Relaxed structures: Ibam Ba2ZnSb2(010) on C2/c BiVO4(010)

1 cell of Ba2ZnSb2(010) on 2 of BiVO4(010), with [100] along [100]; the film is strained by +3.8% and +0.4% in the plane and −0.7% along its normal. The learned potential PET-MAD placed the film on the substrate, for up to three pairs of terminations. DFT then relaxed up to 6 Å on each side of the interface, with the rest of the substrate held and the rest of the film rigid, and the same atoms of each slab alone.

The interface (16 Ba, 16 Bi, 64 O, 16 Sb, 16 V and 8 Zn atoms), relaxed in r2SCAN+rVV10:
136
Lattice="-5.1087 5.1177 0 -5.112 -5.1177 0 0 0 64" pbc="T T F"
O -4.595 -1.139 7.458
O -8.204 1.145 7.453
O -3.094 1.145 7.453
O -4.593 3.979 7.458
Bi -6.381 -2.555 8.429
V -8.945 0.001 8.395
V -3.835 0.001 8.395
Bi -6.38 2.562 8.429
O -5.147 -4.286 9.301
O -7.616 -0.827 9.281
O -2.506 -0.827 9.281
O -5.145 0.831 9.301
O -5.132 -1.796 10.234
O -7.636 1.801 10.241
O -2.525 1.801 10.241
O -5.131 3.321 10.234
V -3.833 -2.56 11.136
Bi -6.386 -0.001 11.138
Bi -1.275 -0.001 11.138
V -3.831 2.557 11.136
O -4.519 -3.791 12.082
O -8.263 -1.323 12.076
O -3.153 -1.323 12.076
O -4.517 1.327 12.082
O -5.676 -1.288 13.184
O -7.1 1.288 13.184
O -1.99 1.288 13.184
O -5.674 3.829 13.184
V -6.389 -2.559 14.106
Bi -8.943 0 14.101
Bi -3.833 0 14.101
V -6.387 2.559 14.106
O -5.112 -3.282 15.022
O -7.666 -1.835 15.022
O -2.555 -1.835 15.022
O -5.11 1.835 15.022
O -5.111 -0.724 16.061
O -7.665 0.723 16.061
O -2.555 0.723 16.061
O -5.109 4.394 16.061
Bi -3.834 -2.559 16.982
V -6.388 0 16.977
V -1.278 0 16.977
Bi -3.832 2.559 16.982
O -5.676 -3.847 17.898
O -7.101 -1.271 17.898
O -1.991 -1.271 17.898
O -5.675 1.271 17.898
O -4.546 -1.271 18.966
O -8.23 1.271 18.966
O -3.12 1.271 18.966
O -4.544 3.847 18.966
Bi -6.389 -2.559 19.883
V -8.943 0 19.888
V -3.833 0 19.888
Bi -6.387 2.559 19.883
O -5.112 -4.394 20.804
O -7.666 -0.724 20.804
O -2.556 -0.723 20.804
O -5.11 0.723 20.804
O -5.111 -1.835 21.843
O -7.665 1.835 21.843
O -2.555 1.835 21.843
O -5.109 3.282 21.843
V -3.834 -2.559 22.759
Bi -6.388 0 22.764
Bi -1.278 0 22.764
V -3.832 2.559 22.759
O -4.547 -3.829 23.68
O -8.231 -1.288 23.68
O -3.12 -1.288 23.68
O -4.545 1.288 23.68
O -5.668 -1.336 24.765
O -7.107 1.314 24.778
O -1.994 1.338 24.765
O -5.667 3.804 24.78
V -6.386 -2.558 25.723
Bi -8.941 -0.001 25.675
Bi -3.829 0.003 25.687
V -6.386 2.558 25.714
O -5.141 -3.37 26.64
O -7.626 -1.743 26.641
O -5.15 1.776 26.649
O -2.509 -1.773 26.654
O -5.041 -0.843 27.534
O -2.611 0.845 27.526
O -7.727 0.826 27.626
O -5.032 4.295 27.64
V -6.354 -0.029 28.348
V -1.308 0.029 28.351
Bi -3.797 -2.609 28.592
Bi -3.858 2.614 28.605
O -5.755 -3.938 29.394
O -7.032 -1.181 29.387
O -2.091 -1.046 29.399
O -5.581 1.043 29.403
Ba -6.154 -0.234 31.69
Ba -1.509 0.212 31.692
Sb -3.587 -2.833 32.007
Sb -4.075 2.812 32.005
Zn -6.387 2.547 33.536
Zn -8.941 -0.011 33.561
Sb -1.022 -0.275 35.136
Sb -6.638 0.25 35.135
Ba -4.057 -2.344 35.479
Ba -3.605 2.32 35.479
Ba -1.028 -0.258 38.686
Ba -6.632 0.231 38.686
Sb -4.083 -2.336 39.047
Sb -3.577 2.309 39.049
Zn -6.382 -2.57 40.606
Zn -3.828 -0.014 40.594
Sb -6.133 -0.25 42.153
Sb -1.527 0.224 42.152
Ba -3.582 -2.817 42.515
Ba -4.076 2.791 42.513
Ba -6.138 -0.258 45.721
Ba -1.522 0.231 45.721
Sb -3.578 -2.809 46.084
Sb -4.082 2.781 46.082
Zn -8.939 -0.014 47.629
Zn -6.38 2.548 47.642
Sb -1.023 -0.25 49.188
Sb -6.637 0.224 49.187
Ba -4.077 -2.327 49.548
Ba -3.58 2.301 49.55
Ba -1.017 -0.276 52.716
Ba -6.64 0.237 52.716
Sb -4.068 -2.336 53.112
Sb -3.586 2.294 53.114
Zn -6.379 -2.583 54.611
Zn -3.826 -0.022 54.615
Sb -6.144 -0.265 56.168
Sb -1.51 0.216 56.17
Ba -3.636 -2.77 56.504
Ba -4.013 2.73 56.503

The strained slab of Ibam Ba2ZnSb2(010) alone (16 Ba, 16 Sb and 8 Zn atoms), relaxed in r2SCAN+rVV10:
40
Lattice="-5.1087 5.1177 0 -5.112 -5.1177 0 0 0 38.4" pbc="T T F"
Ba -6.192 -0.204 6.831
Ba -1.459 0.172 6.83
Sb -3.596 -2.806 7.108
Sb -4.054 2.777 7.108
Zn -8.935 -0.014 8.67
Zn -6.379 2.544 8.668
Sb -1.032 -0.256 10.215
Sb -6.618 0.226 10.215
Ba -4.061 -2.339 10.562
Ba -3.589 2.309 10.562
Ba -1.024 -0.263 13.769
Ba -6.629 0.226 13.769
Sb -4.08 -2.341 14.13
Sb -3.573 2.304 14.132
Zn -6.378 -2.575 15.69
Zn -3.825 -0.02 15.677
Sb -6.13 -0.255 17.236
Sb -1.523 0.219 17.235
Ba -3.579 -2.822 17.598
Ba -4.072 2.785 17.596
Ba -6.135 -0.263 20.804
Ba -1.518 0.226 20.804
Sb -3.575 -2.814 21.167
Sb -4.078 2.776 21.165
Zn -8.935 -0.02 22.712
Zn -6.377 2.543 22.724
Sb -1.019 -0.255 24.271
Sb -6.634 0.219 24.27
Ba -4.074 -2.332 24.631
Ba -3.577 2.296 24.633
Ba -1.013 -0.281 27.799
Ba -6.636 0.232 27.799
Sb -4.064 -2.341 28.195
Sb -3.582 2.289 28.197
Zn -6.376 -2.588 29.694
Zn -3.823 -0.027 29.698
Sb -6.14 -0.27 31.251
Sb -1.506 0.211 31.253
Ba -3.632 -2.775 31.587
Ba -4.01 2.725 31.586

The interface (16 Ba, 16 Bi, 64 O, 16 Sb, 16 V and 8 Zn atoms), relaxed in r2SCAN+rVV10:
136
Lattice="-5.1087 5.1177 0 -5.112 -5.1177 0 0 0 64" pbc="T T F"
O -7.814 1.825 7.447
O -2.704 1.825 7.447
O -4.989 -1.79 7.476
O -4.987 3.327 7.476
V -3.837 -2.558 8.403
Bi -6.379 -0.02 8.434
Bi -1.269 -0.02 8.434
V -3.836 2.559 8.403
O -4.661 -3.889 9.289
O -8.112 -1.245 9.3
O -3.001 -1.245 9.3
O -4.659 1.229 9.289
O -5.63 -1.258 10.246
O -7.146 1.259 10.245
O -2.035 1.259 10.245
O -5.629 3.86 10.246
V -6.392 -2.56 11.145
Bi -8.941 0.001 11.149
Bi -3.83 0.001 11.149
V -6.391 2.558 11.145
O -5.154 -3.247 12.085
O -7.625 -1.872 12.09
O -2.515 -1.872 12.09
O -5.153 1.871 12.085
O -5.111 -0.724 13.177
O -7.665 0.723 13.177
O -2.555 0.723 13.177
O -5.109 4.394 13.177
Bi -3.834 -2.559 14.098
V -6.388 0 14.093
V -1.278 0 14.093
Bi -3.832 2.559 14.098
O -5.676 -3.847 15.015
O -7.101 -1.271 15.015
O -1.991 -1.271 15.015
O -5.675 1.271 15.015
O -4.546 -1.271 16.082
O -8.23 1.271 16.082
O -3.12 1.271 16.082
O -4.544 3.847 16.082
Bi -6.389 -2.559 16.999
V -8.943 0 17.004
V -3.833 0 17.004
Bi -6.387 2.559 16.999
O -5.112 -4.394 17.92
O -7.666 -0.724 17.92
O -2.556 -0.723 17.92
O -5.11 0.723 17.92
O -5.111 -1.835 18.959
O -7.665 1.835 18.959
O -2.555 1.835 18.959
O -5.109 3.282 18.959
V -3.834 -2.559 19.875
Bi -6.388 0 19.88
Bi -1.278 0 19.88
V -3.832 2.559 19.875
O -4.547 -3.829 20.797
O -8.231 -1.288 20.797
O -3.12 -1.288 20.797
O -4.545 1.288 20.797
O -5.676 -1.288 21.864
O -7.1 1.288 21.864
O -1.99 1.288 21.864
O -5.674 3.829 21.864
V -6.389 -2.559 22.786
Bi -8.943 0 22.781
Bi -3.833 0 22.781
V -6.387 2.559 22.786
O -5.112 -3.282 23.702
O -7.666 -1.835 23.702
O -2.555 -1.835 23.702
O -5.11 1.835 23.702
O -5.165 -0.726 24.767
O -7.609 0.722 24.769
O -2.523 0.724 24.782
O -5.14 4.393 24.781
Bi -3.832 -2.56 25.693
V -6.386 -0.002 25.727
V -1.277 0 25.717
Bi -3.833 2.56 25.68
O -7.2 -1.239 26.648
O -5.575 1.237 26.645
O -5.608 -3.887 26.657
O -2.06 -1.23 26.656
O -4.676 -1.339 27.537
O -8.097 1.342 27.547
O -3.009 1.349 27.649
O -4.655 3.772 27.642
V -8.911 0.029 28.359
V -3.862 -0.034 28.358
Bi -6.443 -2.594 28.608
Bi -6.335 2.593 28.613
O -4.879 -4.315 29.411
O -2.786 -0.817 29.407
O -7.761 -0.65 29.398
O -5.015 0.633 29.399
Ba -4.065 -0.252 31.695
Ba -8.726 0.213 31.699
Sb -6.659 -2.826 32.015
Sb -6.134 2.788 32.014
Zn -1.287 -0.02 33.544
Zn -3.84 2.538 33.565
Sb -9.213 -0.278 35.142
Sb -3.583 0.235 35.141
Ba -6.17 -2.356 35.487
Ba -6.624 2.312 35.486
Ba -9.198 -0.268 38.693
Ba -3.594 0.221 38.693
Sb -6.144 -2.346 39.056
Sb -6.648 2.299 39.054
Zn -3.838 -2.585 40.614
Zn -6.394 -0.023 40.601
Sb -4.093 -0.261 42.159
Sb -8.699 0.213 42.16
Ba -6.643 -2.828 42.52
Ba -6.146 2.78 42.522
Ba -4.088 -0.268 45.728
Ba -8.704 0.221 45.728
Sb -6.649 -2.819 46.089
Sb -6.142 2.772 46.091
Zn -1.284 -0.023 47.636
Zn -3.836 2.533 47.648
Sb -9.203 -0.261 49.194
Sb -3.588 0.213 49.195
Ba -6.148 -2.338 49.557
Ba -6.642 2.29 49.555
Ba -9.206 -0.274 52.723
Ba -3.583 0.239 52.723
Sb -6.153 -2.332 53.121
Sb -6.632 2.299 53.12
Zn -3.835 -2.572 54.617
Zn -6.392 -0.015 54.622
Sb -4.076 -0.253 56.177
Sb -8.709 0.228 56.175
Ba -6.581 -2.767 56.51
Ba -6.2 2.733 56.511
